Relaxed structures: Fm-3m NbC(100) on Fm-3m Pt(100)

4 cells of NbC(100) on 5 of Pt(100), with [01-1] along [01-3]; the film is strained by −1.7% and −1.7% in the plane and +0.6% along its normal. The learned potential PET-MAD placed the film on the substrate, for up to three pairs of terminations. DFT then relaxed up to 6 Å on each side of the interface, with the rest of the substrate held and the rest of the film rigid, and the same atoms of each slab alone.

The interface (24 C, 24 Nb and 30 Pt atoms), relaxed in r2SCAN+rVV10:
78
Lattice="2.7828 5.5655 0 -5.5655 2.7828 0 0 0 38.4" pbc="T T F"
Pt -1.391 1.393 7.524
Pt -4.174 4.176 7.524
Pt -1.391 4.176 7.524
Pt 1.392 4.176 7.524
Pt -1.391 6.959 7.524
Pt 0 0 9.437
Pt -2.783 2.783 9.437
Pt 0 2.782 9.437
Pt -2.783 5.565 9.437
Pt 0 5.565 9.437
Pt -1.392 1.392 11.398
Pt -4.175 4.174 11.398
Pt -1.392 4.174 11.398
Pt 1.39 4.174 11.398
Pt -1.392 6.957 11.398
Pt -5.558 2.78 13.345
Pt -2.786 2.774 13.345
Pt -2.781 5.574 13.345
Pt -0.01 5.568 13.345
Pt -0.001 2.783 13.353
Pt -1.418 1.329 15.294
Pt -4.113 4.147 15.293
Pt -1.454 4.201 15.295
Pt 1.418 4.236 15.293
Pt -1.392 6.957 15.366
Pt 0.001 2.783 17.021
Pt -2.62 2.599 17.438
Pt -5.379 2.944 17.439
Pt -0.182 5.404 17.438
Pt -2.943 5.75 17.438
C -2.082 2.105 19.445
C -4.885 3.481 19.445
C -0.676 4.867 19.444
C -3.479 6.244 19.445
Nb -1.389 6.957 19.523
Nb 0.003 2.783 19.681
Nb -2.78 4.174 19.677
Nb 1.394 5.566 19.677
C -1.389 6.957 21.741
Nb -2.092 2.075 21.839
C 0.002 2.783 21.801
Nb -4.856 3.471 21.838
C -2.78 4.174 21.798
Nb -0.705 4.877 21.839
C 1.394 5.565 21.798
Nb -3.469 6.272 21.838
Nb 0.003 2.783 24.011
Nb -2.78 4.174 24.023
Nb 1.394 5.565 24.023
Nb -1.389 6.957 24.048
C -2.086 2.088 24.055
C -4.869 3.477 24.055
C -0.692 4.872 24.055
C -3.473 6.26 24.055
Nb -2.084 2.087 26.3
C 0.003 2.783 26.3
Nb -4.866 3.479 26.3
C -2.779 4.174 26.3
Nb -0.692 4.87 26.3
C 1.395 5.566 26.3
Nb -3.475 6.261 26.3
C -1.388 6.957 26.3
Nb 0.001 2.783 28.503
Nb -2.781 4.174 28.503
Nb 1.393 5.565 28.503
Nb -1.39 6.957 28.503
C -2.085 2.086 28.559
C -4.868 3.478 28.559
C -0.694 4.869 28.559
C -3.477 6.26 28.559
Nb -2.085 2.088 30.641
Nb -4.867 3.479 30.641
Nb -0.693 4.87 30.641
Nb -3.476 6.262 30.641
C 0.004 2.782 30.871
C -2.779 4.173 30.871
C 1.395 5.565 30.871
C -1.388 6.956 30.871

The strained slab of Fm-3m NbC(100) alone (24 C and 24 Nb atoms), relaxed in r2SCAN+rVV10:
48
Lattice="2.7828 5.5655 0 -5.5655 2.7828 0 0 0 25.6" pbc="T T F"
C -2.065 2.084 7.116
C -4.848 3.476 7.116
C -0.674 4.867 7.117
C -3.457 6.258 7.116
Nb 0.022 2.78 7.318
Nb -2.761 4.171 7.318
Nb 1.413 5.563 7.318
Nb -1.37 6.954 7.318
C 0.022 2.78 9.401
C -2.761 4.171 9.401
C 1.413 5.563 9.401
C -1.37 6.954 9.401
Nb -2.065 2.084 9.47
Nb -4.848 3.476 9.47
Nb -0.674 4.867 9.47
Nb -3.457 6.259 9.47
Nb 0.022 2.78 11.646
Nb -2.761 4.171 11.646
Nb 1.413 5.563 11.646
Nb -1.369 6.954 11.646
C -2.065 2.084 11.707
C -4.848 3.475 11.707
C -0.674 4.867 11.707
C -3.457 6.258 11.707
Nb -2.065 2.084 13.938
C 0.022 2.78 13.938
Nb -4.848 3.476 13.938
C -2.761 4.171 13.938
Nb -0.674 4.867 13.938
C 1.413 5.563 13.938
Nb -3.456 6.258 13.938
C -1.369 6.954 13.938
Nb 0.02 2.78 16.14
Nb -2.763 4.171 16.14
Nb 1.412 5.562 16.14
Nb -1.371 6.954 16.14
C -2.067 2.083 16.197
C -4.849 3.475 16.197
C -0.675 4.866 16.197
C -3.458 6.257 16.197
Nb -2.066 2.085 18.279
Nb -4.849 3.476 18.279
Nb -0.674 4.867 18.279
Nb -3.457 6.259 18.279
C 0.022 2.779 18.509
C -2.761 4.17 18.509
C 1.413 5.562 18.509
C -1.369 6.953 18.509
